Relaxed surfaces of Ti2SiFe3 (Immm)

Miller indices refer to the conventional cell with roughly a = 4.0 Å, b = 12.1 Å, c = 5.7 Å. A slab's termination, or an adsorbate's site, needn't be the most stable one. Unless it was free, the lattice is the bulk crystal's, which may come from another functional.

A (010) slab (12 Fe, 4 Si and 8 Ti atoms), relaxed in r2SCAN+rVV10:
24
Lattice="4.0291 0 0 0 5.7213 0 0 0 24.9409" pbc="T T F"
Ti 0 2.861 7.26
Si 0 0 7.479
Fe 2.015 1.34 7.512
Fe 2.015 4.381 7.512
Fe 0 1.444 9.441
Ti 2.015 2.861 9.368
Fe 0 4.277 9.441
Ti 2.015 0 9.466
Si 0 0 11.456
Fe 2.015 1.433 11.471
Ti 0 2.861 11.509
Fe 2.015 4.288 11.471
Ti 2.015 0 13.432
Fe 0 1.428 13.47
Si 2.015 2.861 13.485
Fe 0 4.294 13.47
Fe 2.015 1.417 15.5
Ti 0 2.861 15.475
Fe 2.015 4.305 15.5
Ti 0 0 15.573
Fe 0 1.521 17.428
Fe 0 4.201 17.428
Si 2.015 2.861 17.462
Ti 2.015 0 17.681

A (132) slab (36 Fe, 12 Si and 24 Ti atoms), relaxed in r2SCAN+rVV10:
72
Lattice="7.005 0 0 0.019 9.8827 0 0 0 24.8669" pbc="T T F"
Ti 1.18 6.6 7.207
Ti 1.219 1.707 7.299
Ti 5.733 8.232 7.306
Ti 3.574 4.888 7.376
Si 3.482 9.865 7.441
Fe 5.737 0.895 7.491
Fe 3.586 2.412 7.518
Si 5.882 3.302 7.459
Fe 1.152 4.164 7.493
Fe 5.926 5.734 7.49
Fe 3.452 7.423 7.499
Fe 1.221 9.023 7.466
Ti 7.001 0.009 9.326
Fe 2.318 0.842 9.409
Ti 4.616 1.64 9.418
Fe 0.036 2.467 9.405
Si 2.338 3.287 9.393
Fe 4.664 4.122 9.417
Ti 0.037 4.961 9.402
Fe 2.366 5.752 9.368
Si 4.693 6.577 9.398
Fe 7.005 7.411 9.365
Ti 2.377 8.211 9.426
Fe 4.689 9.039 9.414
Fe 5.842 0.811 11.441
Fe 3.501 2.467 11.446
Ti 5.851 3.292 11.435
Fe 1.183 4.111 11.431
Ti 3.456 4.934 11.385
Fe 5.854 5.766 11.418
Si 1.171 6.582 11.411
Fe 3.518 7.399 11.421
Ti 5.863 8.234 11.406
Fe 1.186 9.051 11.422
Si 3.532 9.87 11.442
Ti 1.222 1.632 11.456
Fe 2.343 0.811 13.444
Fe 0.011 2.463 13.445
Fe 4.68 4.096 13.449
Fe 2.346 5.751 13.436
Ti 4.683 6.57 13.431
Fe 0.028 7.396 13.421
Ti 2.307 8.231 13.411
Fe 4.692 9.051 13.426
Si 7.021 9.875 13.425
Ti 4.671 1.629 13.461
Si 2.358 3.281 13.455
Ti 0.073 4.928 13.482
Ti 1.152 1.651 15.44
Fe 5.87 5.741 15.45
Ti 5.918 8.223 15.449
Fe 5.845 0.823 15.453
Fe 3.529 2.451 15.502
Si 5.841 3.285 15.469
Fe 1.163 4.111 15.499
Ti 3.492 4.901 15.465
Si 1.191 6.575 15.474
Fe 3.493 7.395 15.462
Fe 1.211 9.021 15.458
Ti 3.533 9.854 15.541
Fe 6.948 7.451 17.349
Fe 2.308 0.84 17.401
Fe 0.077 2.439 17.368
Fe 4.608 4.129 17.377
Fe 2.377 5.699 17.374
Si 4.652 6.561 17.408
Fe 4.797 8.968 17.376
Si 0.066 9.88 17.426
Ti 6.96 4.975 17.491
Ti 4.801 1.63 17.561
Ti 2.31 8.156 17.568
Ti 2.348 3.263 17.66

A (100) slab (36 Fe, 12 Si and 24 Ti atoms), relaxed in r2SCAN+rVV10:
72
Lattice="5.7213 0 0 0 12.1373 0 0 0 24.7728" pbc="T T F"
Ti 2.861 6.069 7.208
Ti 0 2.079 7.275
Ti 0 6.069 7.322
Ti 0 10.058 7.275
Si 2.861 2.026 7.398
Si 2.861 10.112 7.398
Fe 1.515 0 7.464
Fe 4.206 0 7.464
Fe 1.508 4.041 7.458
Fe 4.214 4.041 7.458
Fe 1.508 8.097 7.458
Fe 4.214 8.097 7.458
Ti 0 0 9.306
Si 0 4.057 9.347
Fe 1.418 6.069 9.334
Fe 4.303 6.069 9.334
Si 0 8.081 9.347
Ti 2.861 0 9.384
Fe 1.405 2.03 9.371
Fe 4.316 2.03 9.371
Ti 2.861 4 9.368
Ti 2.861 8.137 9.368
Fe 1.405 10.107 9.371
Fe 4.316 10.107 9.371
Fe 1.433 0 11.4
Fe 4.288 0 11.4
Si 2.861 2.008 11.389
Ti 0 2.077 11.376
Fe 1.427 4.046 11.38
Fe 4.295 4.046 11.38
Ti 0 6.069 11.362
Ti 2.861 6.069 11.378
Fe 1.427 8.091 11.38
Fe 4.295 8.091 11.38
Ti 0 10.06 11.376
Si 2.861 10.129 11.389
Ti 0 0 13.395
Ti 2.861 0 13.411
Fe 1.434 2.023 13.393
Fe 4.287 2.023 13.393
Ti 2.861 3.992 13.397
Si 0 4.06 13.384
Fe 1.427 6.069 13.373
Fe 4.294 6.069 13.373
Si 0 8.077 13.384
Ti 2.861 8.146 13.397
Fe 1.434 10.115 13.393
Fe 4.287 10.115 13.393
Fe 1.443 0 15.439
Fe 4.279 0 15.439
Si 2.861 2.012 15.425
Ti 0 2.068 15.405
Fe 1.456 4.039 15.402
Fe 4.266 4.039 15.402
Ti 0 6.069 15.388
Fe 1.456 8.099 15.402
Fe 4.266 8.099 15.402
Ti 0 10.069 15.405
Si 2.861 10.125 15.425
Ti 2.861 6.069 15.467
Fe 1.353 2.028 17.315
Fe 4.368 2.028 17.315
Fe 1.346 6.069 17.309
Fe 4.376 6.069 17.309
Fe 1.353 10.109 17.315
Fe 4.368 10.109 17.315
Si 0 4.043 17.374
Si 0 8.094 17.374
Ti 2.861 0 17.45
Ti 2.861 3.989 17.498
Ti 2.861 8.148 17.498
Ti 0 0 17.565

A (101) slab (24 Fe, 8 Si and 16 Ti atoms), relaxed in r2SCAN+rVV10 with the first 18 atoms held:
48
Lattice="6.9976 0 0 -3.4988 6.0687 0 0 0 27.0532" pbc="T T F"
Ti 2.358 0 11.468
Si -1.141 2.007 11.468
Si 2.358 4.062 11.468
Fe 0.024 0 12.288
Fe 3.527 2.022 12.291
Fe 0.028 4.046 12.291
Ti 4.697 0 13.115
Ti 1.198 2.086 13.115
Ti 4.697 3.983 13.115
Fe 2.372 0 13.941
Fe -1.131 2.022 13.938
Fe 2.368 4.046 13.938
Ti 0.038 0 14.762
Si 3.537 2.007 14.762
Si 0.038 4.062 14.762
Fe 4.702 0 15.582
Fe 1.207 2.022 15.585
Fe -2.292 4.046 15.585
Fe 0.185 0 7.564
Fe 3.437 2.207 7.567
Fe -0.062 3.861 7.567
Ti 4.667 0 8.072
Si 1.2 2.004 8.3
Si -2.299 4.064 8.3
Fe 2.382 0 8.968
Fe 5.837 1.998 8.986
Fe 2.338 4.071 8.986
Ti 0.004 0 9.787
Ti 3.53 2.071 9.794
Ti 0.031 3.998 9.794
Fe 4.69 0 10.61
Fe 1.189 2.028 10.681
Fe -2.309 4.041 10.681
Ti 2.407 0 16.408
Ti -1.144 2.063 16.4
Ti 2.355 4.006 16.4
Fe 0.065 0 17.258
Fe 3.532 2.038 17.261
Fe 0.034 4.03 17.261
Si 1.202 2.013 18.04
Si -2.296 4.056 18.04
Ti 4.723 0 18.283
Fe 2.388 0 18.782
Fe -1.125 2.016 18.781
Fe 2.374 4.052 18.781
Ti 0.21 0 19.635
Ti 3.457 2.161 19.624
Ti -0.042 3.908 19.624

A (010) slab (18 Fe, 6 Si and 12 Ti atoms), relaxed in r2SCAN+rVV10 with the first 14 atoms held:
36
Lattice="4.0291 0 0 0 5.7213 0 0 0 31.0095" pbc="T T F"
Ti 0 2.861 11.522
Ti 2.015 0 13.419
Fe 0 1.43 13.482
Si 2.015 2.861 13.498
Fe 0 4.291 13.482
Ti 0 0 15.505
Fe 2.015 1.436 15.505
Ti 0 2.861 15.505
Fe 2.015 4.286 15.505
Fe 0 1.43 17.527
Si 2.015 2.861 17.512
Fe 0 4.291 17.527
Ti 2.015 0 17.591
Ti 0 2.861 19.487
Ti 0 2.861 7.267
Si 0 0 7.485
Fe 2.015 1.34 7.518
Fe 2.015 4.381 7.518
Fe 0 1.444 9.448
Ti 2.015 2.861 9.375
Fe 0 4.277 9.448
Ti 2.015 0 9.47
Si 0 0 11.457
Fe 2.015 1.434 11.475
Fe 2.015 4.287 11.475
Fe 2.015 1.434 19.534
Fe 2.015 4.287 19.534
Si 0 0 19.552
Ti 2.015 0 21.54
Fe 0 1.444 21.561
Ti 2.015 2.861 21.635
Fe 0 4.277 21.561
Si 0 0 23.525
Fe 2.015 1.34 23.492
Fe 2.015 4.381 23.492
Ti 0 2.861 23.742
